Relaxed surfaces of Li3Cu6Al (P21/m)

Miller indices refer to the conventional cell with roughly a = 8.0 Å, b = 3.7 Å, c = 8.3 Å, beta = 92.7°. A slab's termination, or an adsorbate's site, needn't be the most stable one. Unless it was free, the lattice is the bulk crystal's, which may come from another functional.

A (001) slab with Li4 beyond the crystal's formula (Al4Cu24Li16), relaxed in PBEsol:
44
Lattice="3.6976 0 0 0 7.9597 0 0 0 33.3409" pbc="T T F"
Li 2.773 0.107 7.565
Li 0.924 2.94 7.73
Li 2.773 4.796 8.798
Cu 0.924 0.94 9.026
Cu 2.773 2.413 9.594
Li 0.924 6.449 9.659
Li 2.773 0.036 10.514
Cu 0.924 3.964 10.472
Cu 0.924 1.55 11.332
Cu 2.773 5.534 11.381
Al 2.773 3.065 12.016
Cu 0.924 7.177 12.167
Cu 2.773 0.758 12.922
Al 0.924 4.86 12.971
Cu 0.924 2.399 13.67
Cu 2.773 6.388 13.792
Cu 2.773 3.962 14.484
Li 0.924 7.889 14.585
Li 2.773 1.479 15.394
Cu 0.924 5.519 15.38
Li 0.924 3.006 16.245
Cu 2.773 7.004 16.226
Cu 0.924 0.53 17.114
Li 2.773 4.529 17.096
Li 0.924 6.055 17.947
Cu 2.773 2.016 17.961
Li 2.773 7.605 18.756
Cu 0.924 3.573 18.857
Cu 0.924 1.146 19.549
Cu 2.773 5.135 19.671
Al 2.773 2.674 20.37
Cu 0.924 6.776 20.419
Cu 2.773 0.357 21.174
Al 0.924 4.469 21.325
Cu 0.924 2 21.96
Cu 2.773 5.984 22.009
Li 0.924 7.498 22.827
Cu 2.773 3.57 22.869
Li 2.773 1.085 23.682
Cu 0.924 5.121 23.747
Cu 2.773 6.595 24.315
Li 0.924 2.738 24.542
Li 2.773 4.595 25.61
Li 0.924 7.427 25.775

A (001) slab with Cu2Li10 beyond the crystal's formula (Al4Cu26Li22), relaxed in PBEsol:
52
Lattice="3.6976 0 0 0 15.9195 0 0 0 26.601" pbc="T T F"
Li 0.924 6.594 7.594
Li 2.773 9.355 7.674
Li 2.773 0.168 8.345
Li 0.924 3.021 8.476
Li 0.924 11.219 8.715
Cu 2.773 7.398 9.047
Li 2.773 4.851 9.517
Cu 0.924 8.866 9.53
Li 2.773 12.843 9.695
Cu 0.924 1.032 9.815
Cu 2.773 10.372 10.315
Cu 2.773 2.478 10.399
Li 0.924 14.488 10.411
Li 0.924 6.409 10.481
Li 2.773 0.083 11.267
Cu 0.924 3.942 11.289
Cu 0.924 12.02 11.309
Li 2.773 8.037 11.352
Cu 0.924 9.555 11.939
Cu 2.773 5.532 12.108
Cu 0.924 1.548 12.153
Cu 2.773 13.553 12.228
Al 2.773 3.071 12.848
Al 2.773 11.053 12.755
Cu 0.924 7.232 12.926
Cu 0.924 15.114 12.92
Cu 2.773 0.728 13.675
Cu 2.773 8.766 13.681
Al 0.924 4.889 13.753
Al 0.924 12.826 13.846
Cu 2.773 6.412 14.448
Cu 0.924 10.326 14.373
Cu 0.924 2.428 14.493
Cu 2.773 14.324 14.662
Li 0.924 15.842 15.249
Cu 2.773 4.018 15.312
Li 0.924 7.877 15.334
Cu 2.773 11.86 15.292
Li 2.773 1.551 16.12
Cu 0.924 5.482 16.202
Li 2.773 9.391 16.19
Cu 0.924 13.507 16.286
Cu 2.773 6.928 16.786
Li 0.924 11.036 16.906
Li 0.924 3.109 17.084
Cu 2.773 15.013 17.071
Cu 0.924 0.562 17.554
Li 2.773 12.661 17.886
Li 2.773 4.939 18.125
Li 0.924 7.791 18.256
Li 0.924 14.525 18.927
Li 2.773 1.366 19.007

A (001) slab with Cu2Li6 beyond the crystal's formula (Al2Cu14Li12), relaxed in PBEsol:
28
Lattice="3.6976 0 0 0 7.9597 0 0 0 25.056" pbc="T T F"
Li 0.924 6.57 6.831
Li 2.773 1.487 6.86
Li 0.924 3.335 7.937
Cu 2.773 7.48 8.233
Cu 0.924 0.97 8.742
Li 2.773 4.954 8.879
Cu 2.773 2.438 9.556
Li 0.924 6.492 9.72
Li 2.773 0.085 10.557
Cu 0.924 4.014 10.556
Cu 0.924 1.565 11.184
Cu 2.773 5.587 11.451
Al 2.773 3.081 12.002
Cu 0.924 7.193 12.181
Cu 2.773 0.767 12.875
Al 0.924 4.879 13.054
Cu 0.924 2.373 13.605
Cu 2.773 6.395 13.872
Cu 2.773 3.945 14.5
Li 0.924 7.874 14.499
Li 2.773 1.468 15.336
Cu 0.924 5.522 15.5
Li 0.924 3.006 16.177
Cu 2.773 6.99 16.314
Cu 0.924 0.48 16.823
Li 2.773 4.625 17.119
Li 2.773 1.39 18.225
Li 0.924 6.473 18.196

A (001) slab with Cu2Li12 beyond the crystal's formula (Al4Cu26Li24), relaxed in PBEsol:
54
Lattice="7.3953 0 0 0 7.9597 0 0 0 26.601" pbc="T T F"
Li 6.459 1.43 7.636
Li 1.004 6.589 7.74
Li 4.516 6.589 7.773
Li 2.769 1.028 8.031
Li 1.008 3.293 8.637
Li 4.528 3.28 8.643
Cu 6.465 7.44 9.037
Cu 0.841 0.979 9.582
Cu 4.697 0.973 9.575
Li 6.456 4.916 9.596
Li 2.781 4.901 9.749
Cu 6.47 2.494 10.34
Cu 2.765 2.418 10.357
Li 0.877 6.467 10.509
Li 4.67 6.481 10.566
Li 2.774 0.047 11.105
Cu 0.92 4.012 11.329
Cu 4.624 4.006 11.327
Li 6.465 0.102 11.373
Cu 0.943 1.551 11.982
Cu 4.599 1.557 11.961
Cu 2.779 5.598 12.242
Cu 6.469 5.572 12.229
Al 2.77 3.093 12.785
Al 6.473 3.068 12.778
Cu 0.935 7.192 12.917
Cu 4.616 7.212 13.005
Cu 2.779 0.747 13.596
Cu 6.46 0.768 13.684
Al 0.922 4.892 13.823
Al 4.626 4.866 13.816
Cu 0.926 2.387 14.372
Cu 4.616 2.362 14.359
Cu 2.796 6.402 14.64
Cu 6.452 6.409 14.619
Li 0.93 7.858 15.228
Cu 6.475 3.947 15.272
Cu 2.771 3.953 15.274
Li 4.621 7.913 15.496
Li 2.725 1.479 16.035
Li 6.518 1.493 16.092
Cu 4.631 5.542 16.244
Cu 0.925 5.465 16.262
Li 4.614 3.059 16.852
Li 0.94 3.043 17.005
Cu 2.699 6.986 17.026
Cu 6.554 6.981 17.019
Cu 0.93 0.52 17.564
Li 2.867 4.68 17.958
Li 6.387 4.667 17.964
Li 4.626 6.932 18.57
Li 2.879 1.371 18.828
Li 6.391 1.371 18.861
Li 0.937 6.529 18.965

A (001) slab with Cu4Li8 beyond the crystal's formula (Al2Cu16Li14), relaxed in PBEsol:
32
Lattice="3.6976 0 0 0 7.9597 0 0 0 26.7647" pbc="T T F"
Li 0.924 7.826 6.849
Li 2.773 5.116 6.943
Li 2.773 1.838 7.805
Cu 0.924 5.985 8.406
Cu 2.773 7.451 8.712
Li 0.924 3.424 8.856
Cu 0.924 0.926 9.481
Li 2.773 4.948 9.829
Cu 2.773 2.4 10.423
Li 0.924 6.518 10.743
Li 2.773 0.054 11.233
Cu 0.924 4.023 11.437
Cu 0.924 1.535 11.965
Cu 2.773 5.601 12.396
Al 2.773 3.074 12.834
Cu 0.924 7.216 13.119
Cu 2.773 0.744 13.646
Al 0.924 4.886 13.93
Cu 0.924 2.359 14.369
Cu 2.773 6.425 14.8
Cu 2.773 3.937 15.328
Li 0.924 7.905 15.532
Li 2.773 1.442 16.022
Cu 0.924 5.559 16.342
Li 0.924 3.011 16.936
Cu 2.773 7.034 17.283
Li 2.773 4.535 17.908
Cu 0.924 0.509 18.053
Cu 2.773 1.975 18.359
Li 0.924 6.121 18.96
Li 0.924 2.844 19.822
Li 2.773 0.134 19.916

A (001) slab with Cu2Li14 beyond the crystal's formula (Al4Cu26Li26), relaxed in PBEsol:
56
Lattice="7.3953 0 0 0 7.9597 0 0 0 25.056" pbc="T T F"
Li 0.692 6.272 6.708
Li 4.855 6.251 6.712
Li 6.467 1.442 6.767
Li 2.774 1.801 6.81
Li 0.846 3.354 7.939
Li 4.697 3.351 7.949
Li 2.775 7.532 7.973
Cu 6.468 7.465 8.194
Cu 0.874 0.998 8.737
Cu 4.672 0.996 8.741
Li 2.771 4.814 8.933
Li 6.472 4.962 8.925
Cu 2.771 2.369 9.539
Cu 6.471 2.467 9.597
Li 0.889 6.478 9.74
Li 4.655 6.478 9.738
Li 2.778 0.065 10.52
Li 6.466 0.081 10.547
Cu 0.918 4.001 10.571
Cu 4.628 4.004 10.573
Cu 0.928 1.549 11.177
Cu 4.618 1.552 11.183
Cu 2.782 5.593 11.442
Cu 6.462 5.581 11.48
Al 2.779 3.081 11.985
Al 6.464 3.074 12.025
Cu 0.928 7.198 12.18
Cu 4.618 7.194 12.191
Cu 2.777 0.766 12.865
Cu 6.467 0.761 12.876
Al 0.931 4.886 13.031
Al 4.616 4.879 13.071
Cu 0.933 2.379 13.576
Cu 4.613 2.366 13.614
Cu 2.777 6.408 13.873
Cu 6.467 6.411 13.879
Cu 2.767 3.956 14.483
Cu 6.477 3.959 14.485
Li 0.929 7.879 14.509
Li 4.618 7.895 14.536
Li 2.74 1.482 15.318
Li 6.506 1.482 15.316
Cu 0.924 5.492 15.459
Cu 4.624 5.59 15.517
Li 0.924 2.998 16.131
Li 4.624 3.145 16.123
Cu 2.724 6.963 16.315
Cu 6.522 6.962 16.319
Cu 0.927 0.495 16.862
Li 4.62 0.428 17.083
Li 2.698 4.609 17.107
Li 6.549 4.605 17.117
Li 4.622 6.159 18.246
Li 2.54 1.709 18.344
Li 6.704 1.688 18.348
Li 0.928 6.518 18.289

A (001) slab with AlCu2Li3 beyond the crystal's formula (Al4Cu20Li12), relaxed in PBEsol:
36
Lattice="3.6976 0 0 0 7.9597 0 0 0 29.8275" pbc="T T F"
Li 2.773 2.927 7.612
Li 0.924 6.088 7.745
Li 2.773 0.123 8.584
Cu 0.924 4.014 9.018
Cu 0.924 1.594 9.462
Cu 2.773 5.584 9.607
Al 2.773 3.057 10.313
Cu 0.924 7.183 10.256
Cu 2.773 0.727 11.047
Al 0.924 4.926 11.322
Cu 0.924 2.397 11.881
Cu 2.773 6.417 12.047
Cu 2.773 3.978 12.774
Li 0.924 7.888 12.751
Li 2.773 1.452 13.569
Cu 0.924 5.553 13.7
Li 0.924 3 14.443
Cu 2.773 7.02 14.493
Cu 0.924 0.514 15.334
Li 2.773 4.535 15.384
Cu 2.773 1.981 16.127
Li 0.924 6.082 16.259
Cu 0.924 3.556 17.054
Li 2.773 7.606 17.077
Cu 0.924 1.117 17.781
Cu 2.773 5.137 17.946
Al 2.773 2.609 18.505
Cu 0.924 6.808 18.78
Al 0.924 4.477 19.515
Cu 2.773 0.351 19.572
Cu 0.924 1.951 20.22
Cu 2.773 5.941 20.366
Cu 2.773 3.521 20.81
Li 0.924 7.411 21.243
Li 2.773 1.446 22.083
Li 0.924 4.608 22.215

A (001) slab with Cu6Li10 beyond the crystal's formula (Al2Cu18Li16), relaxed in PBEsol:
36
Lattice="3.6976 0 0 0 7.9597 0 0 0 28.5015" pbc="T T F"
Li 0.924 3.66 6.901
Li 2.773 6.349 6.884
Li 0.924 0.3 7.832
Cu 2.773 4.495 8.406
Li 2.773 1.94 8.748
Cu 0.924 5.95 8.817
Cu 2.773 7.415 9.515
Li 0.924 3.42 9.789
Cu 0.924 0.917 10.416
Li 2.773 4.962 10.756
Cu 2.773 2.413 11.318
Li 0.924 6.507 11.386
Li 2.773 0.047 12.137
Cu 0.924 4.018 12.349
Cu 0.924 1.537 12.878
Cu 2.773 5.601 13.218
Al 2.773 3.062 13.721
Cu 0.924 7.21 13.918
Cu 2.773 0.749 14.584
Al 0.924 4.898 14.781
Cu 0.924 2.358 15.284
Cu 2.773 6.423 15.623
Cu 2.773 3.941 16.152
Li 0.924 7.913 16.365
Li 2.773 1.452 17.116
Cu 0.924 5.547 17.183
Li 0.924 2.997 17.745
Cu 2.773 7.043 18.086
Li 2.773 4.539 18.713
Cu 0.924 0.545 18.986
Cu 2.773 2.01 19.685
Li 0.924 6.02 19.754
Cu 0.924 3.464 20.096
Li 2.773 7.66 20.67
Li 0.924 1.611 21.617
Li 2.773 4.299 21.601

A (001) slab with Al2Cu4Li6 beyond the crystal's formula (Al4Cu16Li12), relaxed in PBEsol:
32
Lattice="3.6976 0 0 0 7.9597 0 0 0 26.5336" pbc="T T F"
Li 2.773 7.446 6.777
Li 0.924 4.58 6.886
Li 0.924 1.466 7.595
Cu 2.773 5.557 8.281
Al 2.773 3.117 8.616
Cu 0.924 7.105 8.694
Cu 2.773 0.695 9.281
Al 0.924 4.829 9.764
Cu 0.924 2.329 10.109
Cu 2.773 6.395 10.55
Li 0.924 7.874 11.087
Cu 2.773 3.918 11.163
Li 2.773 1.42 11.809
Cu 0.924 5.558 12.134
Li 0.924 2.979 12.794
Cu 2.773 7.034 12.916
Cu 0.924 0.501 13.618
Li 2.773 4.555 13.739
Cu 2.773 1.977 14.4
Li 0.924 6.114 14.724
Cu 0.924 3.616 15.371
Li 2.773 7.621 15.447
Cu 0.924 1.14 15.984
Cu 2.773 5.205 16.424
Al 2.773 2.706 16.77
Cu 0.924 6.84 17.252
Cu 2.773 0.43 17.84
Al 0.924 4.418 17.918
Cu 0.924 1.977 18.253
Li 2.773 6.068 18.939
Li 2.773 2.955 19.647
Li 0.924 0.088 19.757

A (001) slab with AlLi5 beyond the crystal's formula (Al8Cu42Li26), relaxed in PBEsol:
76
Lattice="3.6976 0 0 0 15.9195 0 0 0 31.592" pbc="T T F"
Li 0.924 9.603 7.537
Li 2.773 12.436 7.749
Li 2.773 2.986 8.494
Li 0.924 6.094 8.587
Li 0.924 14.363 8.756
Cu 2.773 10.383 8.966
Li 2.773 0.217 9.481
Li 2.773 7.961 9.493
Cu 0.924 11.948 9.635
Cu 0.924 4.044 9.918
Cu 0.924 1.626 10.352
Cu 0.924 9.503 10.365
Cu 2.773 13.556 10.404
Cu 2.773 5.579 10.53
Al 2.773 3.073 11.213
Cu 0.924 7.165 11.211
Al 2.773 11.075 11.238
Cu 0.924 15.192 11.174
Cu 2.773 8.709 11.947
Cu 2.773 0.752 11.951
Al 0.924 12.896 12.086
Al 0.924 4.915 12.242
Cu 0.924 2.393 12.779
Cu 0.924 10.378 12.781
Cu 2.773 14.374 12.87
Cu 2.773 6.428 12.953
Cu 2.773 11.957 13.62
Li 0.924 15.842 13.649
Cu 2.773 3.984 13.68
Li 0.924 7.91 13.679
Li 2.773 1.457 14.45
Li 2.773 9.438 14.472
Cu 0.924 13.489 14.513
Cu 0.924 5.566 14.604
Li 0.924 2.995 15.328
Cu 2.773 14.953 15.331
Cu 2.773 7.036 15.399
Li 0.924 10.966 15.374
Cu 0.924 0.498 16.193
Li 2.773 12.487 16.218
Li 2.773 4.54 16.264
Cu 0.924 8.501 16.261
Cu 2.773 1.968 16.988
Li 0.924 6.078 17.142
Cu 2.773 9.965 17.079
Li 0.924 14.016 17.12
Cu 0.924 3.55 17.912
Li 2.773 7.612 17.943
Li 2.773 15.544 17.913
Cu 0.924 11.497 17.972
Cu 0.924 1.106 18.639
Cu 0.924 9.079 18.722
Cu 2.773 5.142 18.813
Cu 2.773 13.076 18.811
Al 2.773 2.62 19.35
Al 2.773 10.557 19.506
Cu 0.924 6.782 19.641
Cu 0.924 14.745 19.645
Cu 2.773 0.369 20.381
Al 0.924 4.461 20.379
Cu 2.773 8.261 20.418
Al 0.924 12.378 20.354
Cu 0.924 1.956 21.062
Cu 2.773 5.909 21.239
Cu 0.924 9.897 21.188
Cu 2.773 13.951 21.227
Cu 2.773 3.491 21.674
Cu 2.773 11.506 21.957
Li 0.924 7.317 22.111
Li 0.924 15.492 22.099
Cu 0.924 13.071 22.626
Li 2.773 9.091 22.836
Li 2.773 1.44 23.005
Li 0.924 4.549 23.098
Li 0.924 11.018 23.843
Li 2.773 13.85 24.055

A (001) slab with AlCu2Li7 beyond the crystal's formula (Al4Cu20Li16), relaxed in PBEsol:
40
Lattice="3.6976 0 0 0 7.9597 0 0 0 29.8538" pbc="T T F"
Li 0.924 0.74 6.463
Li 2.773 4.918 6.865
Li 2.773 2.494 7.744
Li 0.924 6.408 8.067
Li 2.773 0.03 8.758
Cu 0.924 4.007 8.82
Cu 0.924 1.552 9.467
Cu 2.773 5.546 9.646
Al 2.773 3.058 10.28
Cu 0.924 7.199 10.446
Cu 2.773 0.759 11.135
Al 0.924 4.878 11.266
Cu 0.924 2.383 11.9
Cu 2.773 6.398 12.068
Cu 2.773 3.957 12.744
Li 0.924 7.891 12.854
Li 2.773 1.477 13.61
Cu 0.924 5.522 13.668
Li 0.924 3.003 14.502
Cu 2.773 7.007 14.495
Cu 0.924 0.528 15.358
Li 2.773 4.532 15.352
Cu 2.773 2.012 16.186
Li 0.924 6.057 16.244
Li 2.773 7.604 17
Cu 0.924 3.578 17.11
Cu 0.924 1.136 17.786
Cu 2.773 5.152 17.953
Al 2.773 2.656 18.588
Cu 0.924 6.775 18.718
Cu 2.773 0.335 19.407
Al 0.924 4.477 19.573
Cu 0.924 1.989 20.207
Cu 2.773 5.983 20.387
Cu 2.773 3.527 21.034
Li 0.924 7.504 21.096
Li 2.773 1.126 21.787
Li 0.924 5.041 22.11
Li 0.924 2.617 22.989
Li 2.773 6.794 23.391

A (001) slab with AlCu4Li9 beyond the crystal's formula (Al4Cu22Li18), relaxed in PBEsol:
44
Lattice="3.6976 0 0 0 7.9597 0 0 0 31.592" pbc="T T F"
Li 2.773 7.201 6.386
Li 0.924 3.371 6.797
Li 0.924 1.045 7.808
Li 2.773 4.839 8.051
Cu 2.773 2.497 8.758
Li 0.924 6.397 8.844
Li 2.773 0.042 9.602
Cu 0.924 3.971 9.668
Cu 0.924 1.539 10.358
Cu 2.773 5.551 10.552
Al 2.773 3.058 11.164
Cu 0.924 7.186 11.28
Cu 2.773 0.745 12.004
Al 0.924 4.869 12.142
Cu 0.924 2.382 12.76
Cu 2.773 6.394 12.944
Cu 2.773 3.959 13.624
Li 0.924 7.889 13.699
Li 2.773 1.468 14.476
Cu 0.924 5.53 14.546
Li 0.924 3.004 15.35
Cu 2.773 7.01 15.368
Cu 0.924 0.525 16.224
Li 2.773 4.531 16.242
Cu 2.773 2.005 17.046
Li 0.924 6.067 17.116
Li 2.773 7.605 17.893
Cu 0.924 3.576 17.968
Cu 0.924 1.141 18.648
Cu 2.773 5.152 18.832
Al 2.773 2.665 19.45
Cu 0.924 6.789 19.588
Cu 2.773 0.349 20.312
Al 0.924 4.476 20.428
Cu 0.924 1.984 21.04
Cu 2.773 5.996 21.234
Cu 2.773 3.563 21.924
Li 0.924 7.492 21.99
Li 2.773 1.137 22.748
Cu 0.924 5.037 22.834
Li 0.924 2.696 23.541
Li 2.773 6.49 23.784
Li 2.773 4.163 24.795
Li 0.924 0.333 25.206

A (001) slab with Li8 beyond the crystal's formula (Al2Cu12Li14), relaxed in PBEsol:
28
Lattice="3.6976 0 0 0 7.9597 0 0 0 25.056" pbc="T T F"
Li 0.924 5.651 6.451
Li 2.773 1.919 6.741
Li 2.773 7.516 7.79
Li 0.924 3.334 8.044
Cu 0.924 1.027 8.77
Li 2.773 4.853 8.911
Cu 2.773 2.421 9.606
Li 0.924 6.465 9.721
Li 2.773 0.067 10.483
Cu 0.924 4.002 10.581
Cu 0.924 1.545 11.203
Cu 2.773 5.591 11.44
Al 2.773 3.078 12.025
Cu 0.924 7.2 12.182
Cu 2.773 0.76 12.874
Al 0.924 4.882 13.031
Cu 0.924 2.369 13.616
Cu 2.773 6.415 13.853
Cu 2.773 3.958 14.475
Li 0.924 7.893 14.573
Li 2.773 1.495 15.335
Cu 0.924 5.538 15.45
Li 0.924 3.107 16.145
Cu 2.773 6.932 16.286
Li 2.773 4.626 17.012
Li 0.924 0.443 17.266
Li 0.924 6.041 18.315
Li 2.773 2.309 18.605

A (001) slab with Cu4Li12 beyond the crystal's formula (Al2Cu16Li18), relaxed in PBEsol:
36
Lattice="3.6976 0 0 0 7.9597 0 0 0 28.5015" pbc="T T F"
Li 0.924 2.94 6.492
Li 2.773 6.605 6.767
Li 0.924 0.3 7.898
Li 2.773 4.465 8.077
Li 2.773 1.787 8.808
Cu 0.924 5.992 8.864
Cu 2.773 7.378 9.577
Li 0.924 3.366 9.795
Cu 0.924 0.9 10.473
Li 2.773 4.941 10.675
Cu 2.773 2.406 11.334
Li 0.924 6.478 11.404
Li 2.773 0.035 12.16
Cu 0.924 4.007 12.331
Cu 0.924 1.536 12.908
Cu 2.773 5.582 13.197
Al 2.773 3.064 13.732
Cu 0.924 7.203 13.914
Cu 2.773 0.757 14.588
Al 0.924 4.895 14.769
Cu 0.924 2.378 15.305
Cu 2.773 6.424 15.593
Cu 2.773 3.953 16.171
Li 0.924 7.925 16.341
Li 2.773 1.482 17.098
Cu 0.924 5.553 17.168
Li 0.924 3.018 17.826
Cu 2.773 7.06 18.028
Li 2.773 4.594 18.707
Cu 0.924 0.582 18.924
Cu 2.773 1.968 19.637
Li 0.924 6.172 19.693
Li 0.924 3.495 20.424
Li 2.773 7.66 20.604
Li 0.924 1.354 21.735
Li 2.773 5.02 22.009
